Relaxed structures from a DFT study of Ni substituting for Si at the Σ5 (310)[001] symmetric tilt grain boundary in fluorite NiSi2

They can include metastable forms and reference structures, such as a clean host or a free molecule. Learned potentials proposed many of the starting structures, and made any amorphous part.

A periodic cell (Ni57Si111), relaxed in r2SCAN with the first 26 atoms held:
168
Lattice="5.3861 8.5162 0 -5.3861 8.5162 0 0 0 24.5604" pbc="T T T"
Ni -2.555 5.174 0.981
Ni 2.831 5.174 0.981
Si -3.897 9 1.099
Si 1.489 9.001 1.099
Si -1.43 9.138 1.162
Si 3.956 9.138 1.162
Ni 0.074 2.162 1.95
Ni 0.074 10.678 1.95
Ni -0.148 6.167 22.592
Ni -0.148 14.683 22.592
Si -3.992 10.443 22.722
Si 1.394 10.443 22.722
Si -1.388 10.543 22.737
Si 3.998 10.544 22.737
Si -1.474 4.523 23.595
Si -1.474 13.039 23.595
Si 1.407 4.787 23.678
Ni -2.56 8.873 23.684
Ni 2.826 8.874 23.684
Si 1.407 13.303 23.678
Ni -4.142 7.049 24.383
Si -1.248 7.027 24.362
Ni 1.244 7.049 24.383
Si 4.138 7.027 24.362
Si 0.133 2.947 24.469
Si 0.133 11.463 24.469
Si 1.434 6.644 2.031
Si -3.949 6.65 2.037
Si -1.304 6.665 2.142
Si 4.098 6.658 2.139
Si -1.292 3.988 2.63
Si 1.466 4 2.625
Si -1.287 12.514 2.62
Si 1.469 12.515 2.642
Ni -2.613 8.313 3.024
Ni 2.79 8.306 3.017
Ni 0.076 5.709 3.644
Si -3.976 10.012 3.7
Si -1.246 10.014 3.711
Si 1.427 10.013 3.68
Si 4.145 10.014 3.724
Ni 0.093 14.236 3.655
Ni -2.609 11.735 4.463
Ni 2.779 11.724 4.498
Si -3.977 7.428 4.62
Si -1.242 7.435 4.629
Si 1.407 7.4 4.57
Si 4.146 7.432 4.636
Si -1.277 4.883 5.331
Si 1.425 4.857 5.316
Si -1.274 13.393 5.317
Si 1.452 13.407 5.325
Ni 0.123 9.122 5.406
Ni 0.101 0.613 5.45
Si -1.276 2.309 6.214
Si 1.465 2.323 6.188
Si 1.456 10.828 6.202
Si -1.241 10.85 6.153
Ni 2.74 6.541 6.252
Ni -2.616 6.578 6.275
Ni 0.079 4.003 6.989
Ni 0.1 12.541 6.97
Si -1.251 8.276 7.107
Si 1.421 8.255 7.117
Si 4.103 8.262 7.104
Si -3.96 8.31 7.262
Ni -2.502 10.027 7.808
Si -1.262 5.681 7.913
Si 1.393 5.656 7.923
Ni 2.788 9.954 7.916
Si -1.303 14.152 7.903
Si 1.385 14.23 7.906
Si 1.43 3.027 8.72
Si -1.266 3.168 8.707
Si -1.235 11.688 8.701
Si 1.433 11.678 8.688
Ni -0.067 15.824 8.746
Ni 0.048 7.382 8.776
Ni -2.631 4.843 9.548
Ni 2.74 4.777 9.564
Ni -3.854 9.023 9.601
Si 1.426 9.08 9.595
Si -1.451 9.115 9.8
Si 4.178 9.104 9.788
Ni 0.056 2.424 10.345
Ni 0.133 10.85 10.303
Si -3.979 6.646 10.385
Si 3.966 6.558 10.441
Si 1.38 6.477 10.46
Si -1.361 6.568 10.454
Si 1.465 3.963 11.321
Si 1.467 12.532 11.291
Si -1.424 3.778 11.403
Ni 2.575 8.144 11.403
Si -1.403 12.256 11.387
Ni -2.698 8.05 11.571
Si -4.064 9.91 11.893
Si 1.299 10.027 12.048
Ni -1.192 9.988 12.127
Ni 4.144 9.97 12.116
Si -0.078 5.555 12.218
Si -0.084 14.115 12.161
Ni -2.801 11.843 13.25
Ni 2.56 11.861 13.256
Si 1.426 7.9 13.432
Si -1.43 8.026 13.437
Si 3.904 8.022 13.373
Si -3.948 7.891 13.475
Ni -0.078 14.857 14.232
Ni -0.039 6.333 14.26
Si -4.127 10.329 14.307
Si -1.429 10.386 14.326
Si 3.956 10.385 14.308
Si 1.271 10.366 14.398
Si -1.459 4.51 14.919
Si 1.32 4.501 14.91
Si -1.465 13.027 14.912
Si 1.297 13.038 14.908
Ni -2.772 8.724 15.31
Ni 2.606 8.726 15.293
Ni -0.062 2.788 15.915
Ni -0.079 11.317 15.945
Si -4.133 7.01 15.988
Si -1.403 7.015 15.969
Si 1.267 7.011 16.006
Si 3.973 7.018 15.963
Ni -2.765 5.31 16.781
Ni 2.627 5.306 16.792
Si -4.13 9.608 16.896
Si -1.407 9.624 16.871
Si 1.249 9.602 16.902
Si 3.989 9.618 16.851
Si -1.416 3.64 17.586
Si 1.28 3.636 17.593
Si -1.423 12.16 17.61
Si 1.282 12.157 17.603
Ni -0.095 7.901 17.713
Ni -0.093 16.413 17.704
Si -1.452 6.201 18.49
Si 1.282 6.2 18.482
Ni 2.638 10.476 18.539
Si -1.447 14.716 18.491
Si 1.283 14.718 18.482
Ni -2.755 10.481 18.555
Ni -0.077 4.498 19.269
Ni -0.07 13.017 19.28
Si -4.119 8.771 19.378
Si -1.42 8.771 19.394
Si 1.271 8.771 19.384
Si 3.969 8.768 19.389
Si -1.397 2.827 20.192
Si 1.269 2.838 20.194
Ni -2.802 7.086 20.204
Ni 2.586 7.084 20.203
Si -1.396 11.348 20.199
Si 1.276 11.351 20.189
Si -1.439 5.364 20.964
Si 1.25 5.356 20.992
Si -1.439 13.88 20.967
Si 1.253 13.875 20.996
Ni -0.039 1.128 21.051
Ni -0.036 9.647 21.051
Ni -2.772 12.221 21.84
Ni 2.616 12.219 21.837
Si -1.415 7.947 21.876
Si 3.971 7.946 21.876
Si -4.077 7.908 22.083
Si 1.31 7.908 22.083

A periodic cell (Ni57Si111), relaxed in r2SCAN with the first 26 atoms held:
168
Lattice="5.3861 8.5162 0 -5.3861 8.5162 0 0 0 24.5604" pbc="T T T"
Ni -2.555 5.174 0.981
Ni 2.831 5.174 0.981
Si -3.897 9 1.099
Si 1.489 9.001 1.099
Si -1.43 9.138 1.162
Si 3.956 9.138 1.162
Ni 0.074 2.162 1.95
Ni 0.074 10.678 1.95
Ni -0.148 6.167 22.592
Ni -0.148 14.683 22.592
Si -3.992 10.443 22.722
Si 1.394 10.443 22.722
Si -1.388 10.543 22.737
Si 3.998 10.544 22.737
Si -1.474 4.523 23.595
Si -1.474 13.039 23.595
Si 1.407 4.787 23.678
Ni -2.56 8.873 23.684
Ni 2.826 8.874 23.684
Si 1.407 13.303 23.678
Ni -4.142 7.049 24.383
Si -1.248 7.027 24.362
Ni 1.244 7.049 24.383
Si 4.138 7.027 24.362
Si 0.133 2.947 24.469
Si 0.133 11.463 24.469
Si -3.949 6.649 2.031
Si 1.437 6.648 2.033
Si -1.297 6.664 2.141
Si 4.089 6.665 2.141
Si -1.289 3.995 2.635
Si 1.47 4.001 2.639
Si -1.288 12.511 2.631
Si 1.47 12.516 2.64
Ni -2.606 8.316 3.024
Ni 2.78 8.317 3.022
Ni 0.086 5.725 3.656
Si -3.97 10.022 3.693
Si -1.243 10.025 3.718
Si 1.415 10.023 3.693
Si 4.142 10.024 3.721
Ni 0.087 14.239 3.652
Ni -2.605 11.732 4.501
Ni 2.778 11.731 4.505
Si -3.979 7.42 4.588
Si -1.239 7.442 4.631
Si 1.409 7.423 4.588
Si 4.149 7.443 4.628
Si -1.269 4.886 5.331
Si 1.444 4.885 5.325
Si -1.267 13.403 5.331
Si 1.437 13.399 5.329
Ni 0.103 0.627 5.442
Ni 0.103 9.146 5.434
Si -1.268 2.33 6.214
Si 1.466 2.328 6.213
Si -1.268 10.846 6.212
Si 1.462 10.846 6.219
Ni -2.623 6.57 6.273
Ni 2.769 6.574 6.268
Ni 0.098 4.032 7.002
Ni 0.087 12.545 7.003
Si -3.956 8.274 7.125
Si -1.258 8.28 7.11
Si 1.434 8.284 7.115
Si 4.129 8.275 7.125
Si -1.251 5.696 7.916
Si 1.419 5.708 7.923
Ni -2.576 9.963 7.927
Ni 2.812 9.967 7.933
Si -1.257 14.215 7.931
Si 1.408 14.22 7.937
Si -1.231 3.168 8.725
Si 1.458 3.166 8.702
Si -1.24 11.692 8.738
Si 1.454 11.693 8.706
Ni 0.056 7.411 8.772
Ni 0.048 15.909 8.791
Ni -2.589 4.824 9.556
Ni 2.79 4.831 9.566
Si -3.958 9.092 9.594
Si 1.429 9.11 9.601
Si 4.096 9.114 9.804
Si -1.277 9.163 9.797
Ni 0.162 2.354 10.32
Ni 0.16 10.906 10.33
Si -1.373 6.601 10.43
Si -3.982 6.497 10.482
Si 1.412 6.498 10.45
Si 4.062 6.528 10.541
Si 1.525 3.982 11.315
Si 1.437 12.594 11.344
Si -1.41 3.728 11.399
Ni -2.764 8.192 11.362
Ni 2.579 8.159 11.393
Si -1.28 12.439 11.449
Si -4.115 9.985 12.085
Ni -1.204 10.02 12.12
Si 1.293 10.03 12.068
Ni 4.183 9.957 12.111
Ni 0.066 14.226 12.098
Si -0.102 5.56 12.171
Ni 2.564 11.85 13.248
Si -3.97 7.734 13.315
Si 3.963 7.939 13.303
Ni -2.764 11.9 13.252
Si 1.45 7.894 13.424
Si -1.482 8.035 13.356
Ni -0.062 6.347 14.214
Si -1.436 10.377 14.313
Si 3.961 10.365 14.3
Si -4.066 10.401 14.399
Si 1.309 10.359 14.41
Ni -0.077 14.879 14.366
Si -1.468 4.506 14.904
Si 1.311 4.52 14.9
Si -1.432 13.044 14.904
Si 1.271 13.041 14.875
Ni -2.8 8.702 15.258
Ni 2.615 8.707 15.287
Ni -0.077 2.791 15.92
Si -1.42 7.009 15.941
Ni -0.078 11.286 15.929
Si -4.133 7.025 16.038
Si 1.256 7.001 15.978
Si 3.964 7.022 16.016
Ni -2.768 5.298 16.772
Ni 2.607 5.295 16.785
Si -1.413 9.596 16.842
Si 3.986 9.607 16.849
Si -4.143 9.583 16.885
Si 1.248 9.587 16.898
Si -1.427 3.636 17.588
Si 1.272 3.628 17.596
Si -1.424 12.149 17.592
Si 1.273 12.147 17.592
Ni -0.101 7.883 17.694
Ni -0.1 16.426 17.753
Si -1.451 6.186 18.484
Si 1.271 6.189 18.485
Ni -2.756 10.461 18.528
Ni 2.63 10.467 18.535
Si -1.459 14.709 18.488
Si 1.281 14.711 18.48
Ni -0.081 4.483 19.275
Ni -0.078 13.012 19.27
Si -4.116 8.769 19.401
Si -1.419 8.76 19.384
Si 1.263 8.759 19.374
Si 3.96 8.772 19.411
Si -1.403 2.818 20.193
Si 1.273 2.826 20.185
Ni -2.798 7.075 20.2
Ni 2.578 7.077 20.202
Si -1.4 11.338 20.184
Si 1.27 11.35 20.186
Si 1.246 5.349 20.992
Si -1.438 5.358 20.966
Ni -0.039 9.642 21.045
Si -1.439 13.876 20.965
Si 1.248 13.867 20.992
Ni -0.038 1.131 21.065
Ni -2.771 12.215 21.832
Ni 2.612 12.216 21.837
Si -1.415 7.944 21.875
Si 3.967 7.942 21.876
Si -4.076 7.907 22.08
Si 1.307 7.907 22.084

A slab (Ni57Si111), relaxed in r2SCAN with the first 26 atoms held:
168
Lattice="5.3861 8.5162 0 -5.3861 8.5162 0 0 0 37.64" pbc="T T F"
Ni -0.23 6.217 18.13
Ni -0.23 14.733 18.13
Si -4.056 10.479 18.212
Si 1.33 10.479 18.212
Si -1.439 10.577 18.234
Si 3.947 10.577 18.234
Si -1.525 4.531 19.101
Si -1.525 13.046 19.101
Si 1.354 4.805 19.171
Ni -2.628 8.946 19.198
Ni 2.758 8.946 19.198
Si 1.354 13.321 19.171
Ni -4.043 7.02 19.839
Si -1.496 6.996 19.829
Ni 1.343 7.019 19.839
Si 3.89 6.996 19.829
Si 0.082 2.97 19.974
Si 0.082 11.487 19.974
Ni -2.606 5.163 21.07
Ni 2.78 5.162 21.07
Si -3.947 8.991 21.174
Si 1.439 8.991 21.174
Si -1.452 9.127 21.224
Si 3.934 9.127 21.224
Ni 0.034 2.175 22.011
Ni 0.034 10.691 22.011
Si 2.563 12.631 6.548
Si 1.383 2.502 7.282
Si -1.59 11.075 7.329
Si 0.769 11.467 7.473
Si -0.97 3.215 7.707
Si 0.788 4.814 8.099
Ni -0.804 13.057 8.127
Si 1.276 13.894 8.118
Ni -0.08 1.028 8.201
Ni -0.163 9.493 8.214
Si -4 7.863 8.813
Si -1.573 7.857 8.941
Si 1.367 7.893 8.9
Si 3.802 7.887 8.882
Ni -2.881 12.026 9.054
Ni 2.525 12.125 9.064
Ni -0.088 6.23 9.756
Si -4.17 10.377 9.843
Si -1.491 10.365 9.825
Si 1.213 10.389 9.777
Si 3.897 10.391 9.775
Ni -0.098 14.784 9.79
Si -1.433 13.033 10.46
Si -1.459 4.532 10.574
Si 1.193 4.482 10.61
Si 1.198 13.029 10.643
Ni -2.84 8.73 10.766
Ni 2.571 8.802 10.777
Si -1.449 7.03 11.421
Si 1.212 7.068 11.417
Si 3.93 7.078 11.424
Ni -0.139 2.776 11.516
Si -4.199 7.049 11.479
Ni -0.137 11.294 11.5
Ni 2.578 5.383 12.281
Ni -2.817 5.382 12.358
Si -4.185 9.603 12.377
Si -1.474 9.618 12.357
Si 1.211 9.628 12.373
Si 3.911 9.63 12.378
Si -1.488 3.666 13.143
Si 1.243 3.672 13.136
Si -1.49 12.188 13.118
Si 1.226 12.177 13.146
Ni -0.136 7.906 13.17
Ni -0.156 16.427 13.205
Si -1.495 6.245 14.028
Si 1.228 6.237 13.991
Si 3.877 6.235 14.008
Ni -2.816 10.497 14.05
Si 1.219 14.763 14.022
Ni 2.567 10.502 14.068
Ni -0.119 4.53 14.798
Ni -0.137 13.047 14.799
Si -4.181 8.797 14.878
Si -1.466 8.794 14.875
Si 1.206 8.793 14.866
Si 3.908 8.794 14.893
Si -1.452 2.859 15.703
Si 1.213 2.857 15.704
Ni -2.857 7.136 15.734
Ni 2.521 7.123 15.723
Si -1.457 11.37 15.696
Si 1.207 11.38 15.707
Si -1.493 5.405 16.479
Si 1.183 5.403 16.52
Ni -0.098 9.665 16.546
Si -1.499 13.92 16.482
Si 1.181 13.921 16.518
Ni -0.098 1.149 16.552
Ni -2.829 12.254 17.335
Ni 2.557 12.26 17.335
Si -1.473 7.996 17.395
Si 3.909 7.99 17.389
Si -4.134 7.939 17.602
Si 1.249 7.935 17.596
Si -4.003 6.656 22.082
Si 1.383 6.657 22.082
Si -1.302 6.674 22.176
Si 4.084 6.673 22.176
Si -1.336 3.991 22.71
Si 1.429 3.996 22.711
Si -1.335 12.507 22.71
Si 1.429 12.513 22.71
Ni -2.645 8.307 23.073
Ni 2.742 8.306 23.073
Ni 0.05 5.702 23.704
Si -4.003 10.021 23.745
Si 1.383 10.02 23.745
Ni 0.05 14.218 23.704
Si -1.296 10.024 23.768
Si 4.091 10.024 23.768
Si -4.013 7.399 24.64
Si 1.373 7.399 24.64
Ni -2.651 11.719 24.561
Ni 2.735 11.719 24.56
Si -1.278 7.412 24.668
Si 4.108 7.412 24.668
Ni 0.055 0.622 25.442
Si 1.382 4.849 25.398
Si -1.289 4.851 25.392
Ni 0.054 9.138 25.442
Si -1.289 13.367 25.393
Si 1.382 13.365 25.398
Si -1.313 2.313 26.279
Si 1.408 2.313 26.28
Ni -2.649 6.515 26.289
Ni 2.737 6.515 26.289
Si -1.313 10.829 26.279
Si 1.408 10.829 26.279
Ni 0.044 3.988 27.086
Si -3.962 8.264 27.103
Si -1.328 8.264 27.103
Si 1.424 8.264 27.102
Si 4.058 8.264 27.103
Ni 0.045 12.504 27.087
Ni -2.642 9.939 27.924
Ni 2.744 9.94 27.924
Si -1.293 5.668 27.982
Si 1.383 5.667 27.982
Si -1.293 14.184 27.982
Si 1.383 14.184 27.982
Ni 0.045 7.408 28.637
Ni 0.045 15.925 28.637
Si -1.333 3.154 28.884
Si 1.426 3.151 28.878
Si -1.333 11.67 28.884
Si 1.427 11.667 28.878
Ni -2.649 4.889 29.619
Ni 2.737 4.888 29.618
Si -3.996 9.031 29.714
Si -1.295 9.032 29.721
Si 1.39 9.031 29.714
Si 4.091 9.033 29.72
Ni 0.049 2.18 30.315
Ni 0.049 10.696 30.316
Si -1.155 6.486 30.467
Si 1.248 6.484 30.468
Si -1.157 15.002 30.467
Si 1.246 15 30.468
Ni -2.648 7.993 31.139
Ni 2.738 7.996 31.139

A slab (Ni57Si111), relaxed in r2SCAN with the first 26 atoms held:
168
Lattice="5.3861 8.5162 0 -5.3861 8.5162 0 0 0 37.64" pbc="T T F"
Ni -0.23 6.217 18.13
Ni -0.23 14.733 18.13
Si -4.056 10.479 18.212
Si 1.33 10.479 18.212
Si -1.439 10.577 18.234
Si 3.947 10.577 18.234
Si -1.525 4.531 19.101
Si -1.525 13.046 19.101
Si 1.354 4.805 19.171
Ni -2.628 8.946 19.198
Ni 2.758 8.946 19.198
Si 1.354 13.321 19.171
Ni -4.043 7.02 19.839
Si -1.496 6.996 19.829
Ni 1.343 7.019 19.839
Si 3.89 6.996 19.829
Si 0.082 2.97 19.974
Si 0.082 11.487 19.974
Ni -2.606 5.163 21.07
Ni 2.78 5.162 21.07
Si -3.947 8.991 21.174
Si 1.439 8.991 21.174
Si -1.452 9.127 21.224
Si 3.934 9.127 21.224
Ni 0.034 2.175 22.011
Ni 0.034 10.691 22.011
Si 2.359 4.15 6.649
Si 2.504 12.916 6.677
Si 1.427 10.879 7.259
Si 0.677 2.757 7.564
Si -1.023 11.818 7.588
Si -0.964 4.442 8.074
Ni -0.25 9.699 8.077
Si 0.712 13.453 8.059
Si 1.608 5.722 8.284
Ni -0.091 0.704 8.376
Si -3.789 7.859 8.869
Si -1.393 7.92 8.912
Si 3.511 7.858 8.931
Ni 1.236 7.825 9.035
Ni 2.464 12.002 9.025
Ni -2.879 12.169 9.06
Ni -0.285 6.007 9.665
Ni -0.053 14.925 9.663
Si 1.197 10.217 9.754
Si 3.861 10.337 9.754
Si -4.159 10.392 9.822
Si -1.501 10.46 9.763
Si -1.462 13.127 10.533
Si -1.546 4.397 10.613
Si 1.169 13.063 10.561
Si 1.167 4.494 10.656
Ni -2.758 8.8 10.775
Ni 2.553 8.761 10.873
Si 1.137 7.028 11.33
Si -1.453 7.021 11.392
Si -4.157 7.092 11.431
Si 3.95 7.067 11.422
Ni -0.139 2.752 11.526
Ni -0.129 11.346 11.464
Ni -2.844 5.374 12.318
Ni 2.564 5.395 12.322
Si -4.16 9.61 12.377
Si 3.915 9.614 12.389
Si -1.45 9.672 12.368
Si 1.184 9.654 12.387
Si -1.503 3.663 13.149
Si 1.234 3.669 13.145
Si -1.495 12.193 13.12
Si 1.221 12.177 13.139
Ni -0.165 7.912 13.153
Ni -0.121 16.419 13.192
Si -1.512 6.247 14.007
Si 1.223 6.267 13.994
Si 3.878 6.25 14.017
Si 1.22 14.754 14.018
Ni -2.814 10.508 14.062
Ni 2.563 10.509 14.075
Ni -0.135 4.543 14.789
Ni -0.141 13.044 14.793
Si -4.171 8.798 14.875
Si -1.477 8.789 14.872
Si 1.197 8.789 14.856
Si 3.919 8.798 14.879
Si -1.455 2.863 15.708
Si 1.208 2.869 15.701
Ni -2.86 7.127 15.734
Ni 2.529 7.14 15.732
Si -1.457 11.374 15.703
Si 1.201 11.382 15.711
Ni -0.095 1.153 16.547
Si -1.498 5.405 16.483
Si 1.182 5.413 16.509
Ni -0.101 9.659 16.541
Si -1.501 13.925 16.48
Si 1.178 13.919 16.516
Ni -2.833 12.26 17.336
Ni 2.553 12.258 17.34
Si -1.475 7.992 17.392
Si 3.912 7.997 17.392
Si -4.136 7.94 17.599
Si 1.251 7.939 17.6
Si -4.003 6.657 22.082
Si 1.383 6.656 22.082
Si -1.302 6.675 22.177
Si 4.083 6.674 22.176
Si -1.335 3.992 22.71
Si 1.429 3.997 22.71
Si -1.336 12.507 22.71
Si 1.429 12.513 22.71
Ni -2.645 8.307 23.074
Ni 2.741 8.307 23.074
Ni 0.05 5.703 23.704
Si -4.003 10.021 23.745
Si 1.384 10.021 23.745
Ni 0.05 14.219 23.704
Si -1.296 10.024 23.768
Si 4.091 10.025 23.769
Si -4.013 7.399 24.64
Si 1.373 7.399 24.64
Ni -2.651 11.719 24.561
Ni 2.735 11.719 24.56
Si -1.278 7.413 24.668
Si 4.108 7.412 24.668
Ni 0.054 0.622 25.442
Si 1.382 4.849 25.398
Si -1.289 4.851 25.392
Ni 0.055 9.139 25.442
Si -1.29 13.367 25.392
Si 1.382 13.365 25.398
Si -1.313 2.313 26.279
Si 1.408 2.314 26.28
Ni -2.649 6.515 26.29
Ni 2.737 6.515 26.29
Si -1.313 10.829 26.279
Si 1.408 10.83 26.28
Ni 0.044 3.988 27.087
Si -3.962 8.264 27.103
Si -1.328 8.264 27.103
Si 1.424 8.264 27.103
Si 4.058 8.264 27.103
Ni 0.044 12.504 27.087
Ni -2.642 9.94 27.924
Ni 2.744 9.94 27.924
Si -1.293 5.668 27.983
Si 1.383 5.668 27.982
Si -1.293 14.184 27.983
Si 1.383 14.184 27.982
Ni 0.045 7.409 28.638
Ni 0.045 15.925 28.638
Si -1.333 3.154 28.884
Si 1.426 3.151 28.878
Si -1.333 11.67 28.884
Si 1.426 11.668 28.878
Ni -2.649 4.889 29.619
Ni 2.737 4.888 29.619
Si -3.996 9.031 29.714
Si -1.296 9.033 29.721
Si 1.39 9.032 29.714
Si 4.09 9.033 29.72
Ni 0.049 2.18 30.316
Ni 0.049 10.696 30.316
Si -1.156 6.487 30.468
Si 1.247 6.484 30.469
Si -1.157 15.003 30.468
Si 1.247 15.001 30.469
Ni -2.648 7.995 31.139
Ni 2.738 7.996 31.139

A slab (Ni57Si111), relaxed in r2SCAN with the first 26 atoms held:
168
Lattice="5.3861 8.5162 0 -5.3861 8.5162 0 0 0 37.64" pbc="T T F"
Ni -0.23 6.217 18.13
Ni -0.23 14.733 18.13
Si -4.056 10.479 18.212
Si 1.33 10.479 18.212
Si -1.439 10.577 18.234
Si 3.947 10.577 18.234
Si -1.525 4.531 19.101
Si -1.525 13.046 19.101
Si 1.354 4.805 19.171
Ni -2.628 8.946 19.198
Ni 2.758 8.946 19.198
Si 1.354 13.321 19.171
Ni -4.043 7.02 19.839
Si -1.496 6.996 19.829
Ni 1.343 7.019 19.839
Si 3.89 6.996 19.829
Si 0.082 2.97 19.974
Si 0.082 11.487 19.974
Ni -2.606 5.163 21.07
Ni 2.78 5.162 21.07
Si -3.947 8.991 21.174
Si 1.439 8.991 21.174
Si -1.452 9.127 21.224
Si 3.934 9.127 21.224
Ni 0.034 2.175 22.011
Ni 0.034 10.691 22.011
Si 2.558 4.477 6.682
Si 2.599 12.728 6.702
Si 1.44 2.451 7.294
Si 0.817 11.512 7.501
Si -0.909 3.155 7.575
Si 0.743 4.913 8.069
Si -0.897 13.223 8.064
Ni -0.007 0.973 8.169
Ni 1.299 13.873 8.229
Ni -0.092 9.512 8.263
Si -4.05 7.665 8.754
Si -1.571 7.862 8.897
Si 1.382 7.914 8.925
Si 3.821 7.911 8.888
Ni -2.813 12.068 9.014
Ni 2.688 12.011 9.06
Ni -0.043 6.243 9.77
Si -4.131 10.38 9.822
Si -1.502 10.358 9.769
Si 1.257 10.414 9.798
Si 4 10.356 9.779
Ni -0.262 14.722 9.816
Si 1.264 13.053 10.501
Si -1.444 4.54 10.594
Si 1.226 4.487 10.602
Si -1.498 12.983 10.623
Ni -2.87 8.7 10.734
Ni 2.596 8.8 10.789
Si -4.242 7.037 11.448
Si -1.451 7.037 11.401
Si 1.227 7.078 11.448
Ni -0.082 2.791 11.523
Si 3.904 7.062 11.471
Ni -0.126 11.302 11.484
Ni -2.832 5.391 12.332
Ni 2.551 5.373 12.349
Si -1.484 9.61 12.31
Si -4.169 9.589 12.368
Si 1.217 9.641 12.368
Si 3.934 9.656 12.377
Si -1.486 3.678 13.121
Si -1.476 12.181 13.136
Si 1.226 12.193 13.125
Si 1.238 3.666 13.167
Ni -0.144 7.923 13.162
Ni -0.162 16.439 13.214
Si 1.204 6.248 14.012
Si 3.881 6.244 14.029
Si -1.508 6.253 14.014
Ni -2.799 10.493 14.035
Si 1.22 14.769 14.014
Ni 2.572 10.518 14.06
Ni -0.143 4.534 14.803
Ni -0.133 13.053 14.802
Si -4.174 8.799 14.876
Si -1.464 8.794 14.876
Si 1.208 8.807 14.859
Si 3.903 8.806 14.893
Si -1.457 2.86 15.707
Si 1.212 2.859 15.689
Ni -2.855 7.138 15.738
Ni 2.515 7.134 15.729
Si -1.449 11.368 15.698
Si 1.209 11.386 15.701
Ni -0.094 1.155 16.55
Si -1.503 5.408 16.485
Si 1.179 5.405 16.52
Ni -0.091 9.666 16.547
Si -1.503 13.924 16.483
Si 1.185 13.924 16.518
Ni -2.831 12.251 17.328
Ni 2.553 12.257 17.34
Si -1.47 7.997 17.393
Si 3.912 7.995 17.39
Si -4.134 7.941 17.602
Si 1.248 7.94 17.602
Si -4.003 6.657 22.082
Si 1.383 6.657 22.082
Si -1.303 6.675 22.176
Si 4.083 6.674 22.176
Si -1.335 3.992 22.71
Si 1.429 3.996 22.711
Si -1.335 12.508 22.71
Si 1.429 12.513 22.71
Ni -2.645 8.307 23.073
Ni 2.741 8.307 23.074
Ni 0.05 5.703 23.704
Si -4.003 10.021 23.746
Si 1.383 10.021 23.746
Ni 0.05 14.219 23.704
Si -1.296 10.025 23.769
Si 4.091 10.025 23.768
Si -4.013 7.4 24.64
Si 1.373 7.4 24.64
Ni -2.651 11.72 24.561
Ni 2.735 11.719 24.561
Si -1.278 7.413 24.668
Si 4.108 7.413 24.668
Ni 0.055 0.623 25.443
Si 1.382 4.85 25.398
Si -1.29 4.852 25.392
Ni 0.054 9.139 25.443
Si -1.289 13.368 25.393
Si 1.382 13.366 25.398
Si -1.313 2.314 26.279
Si 1.408 2.314 26.28
Ni -2.649 6.516 26.29
Ni 2.737 6.516 26.289
Si -1.313 10.83 26.28
Si 1.408 10.83 26.28
Ni 0.044 3.989 27.087
Si -3.962 8.264 27.103
Si -1.329 8.265 27.104
Si 1.424 8.265 27.103
Si 4.058 8.265 27.103
Ni 0.044 12.504 27.087
Ni -2.643 9.94 27.924
Ni 2.744 9.941 27.924
Si -1.293 5.669 27.983
Si 1.383 5.668 27.982
Si -1.293 14.185 27.982
Si 1.383 14.184 27.982
Ni 0.045 7.409 28.638
Ni 0.045 15.925 28.638
Si -1.333 3.155 28.884
Si 1.426 3.152 28.878
Si -1.333 11.671 28.884
Si 1.426 11.668 28.878
Ni -2.649 4.889 29.619
Ni 2.737 4.889 29.618
Si -3.996 9.031 29.715
Si -1.296 9.033 29.721
Si 1.39 9.032 29.714
Si 4.09 9.034 29.72
Ni 0.049 2.18 30.316
Ni 0.049 10.696 30.316
Si -1.155 6.486 30.468
Si 1.248 6.485 30.468
Si -1.157 15.003 30.468
Si 1.246 15.001 30.469
Ni -2.648 7.994 31.139
Ni 2.738 7.996 31.139
